Relaxed crystal structures

KZnSb (P-6m2), relaxed in HSEsol:
{"group": "P-6m2", "cell": {"a": 4.482, "c": 5.34}, "sites": [["K", "1a", 0, 0, 0], ["Zn", "1d", "1/3", "2/3", 0.5], ["Sb", "1f", "2/3", "1/3", 0.5]]}

KZnP (P213), relaxed in HSEsol:
{"group": "P2_13", "cell": {"a": 6.558}, "sites": [["K", "4a", 0.106, 0.106, 0.106], ["Zn", "4a", 0.3922, 0.3922, 0.3922], ["P", "4a", 0.8226, 0.8226, 0.8226]]}

NaZnP (P213), relaxed in HSEsol:
{"group": "P2_13", "cell": {"a": 6.275}, "sites": [["Na", "4a", 0.0765, 0.0765, 0.0765], ["Zn", "4a", 0.4047, 0.4047, 0.4047], ["P", "4a", 0.7975, 0.7975, 0.7975]]}

ZnSeS (P213), relaxed in HSEsol:
{"group": "P2_13", "cell": {"a": 6.068}, "sites": [["Zn", "4a", 0.9886, 0.9886, 0.9886], ["S", "4a", 0.3979, 0.3979, 0.3979], ["Se", "4a", 0.6076, 0.6076, 0.6076]]}

LiZnAs (F-43m), relaxed in HSEsol:
{"group": "F-43m", "cell": {"a": 5.872}, "sites": [["Li", "4b", 0.5, 0.5, 0.5], ["Zn", "4a", 0, 0, 0], ["As", "4c", 0.25, 0.25, 0.25]]}

HeZnTe (F-43m), relaxed in HSEsol:
{"group": "F-43m", "cell": {"a": 6.21}, "sites": [["He", "4d", 0.75, 0.75, 0.75], ["Zn", "4a", 0, 0, 0], ["Te", "4c", 0.25, 0.25, 0.25]]}
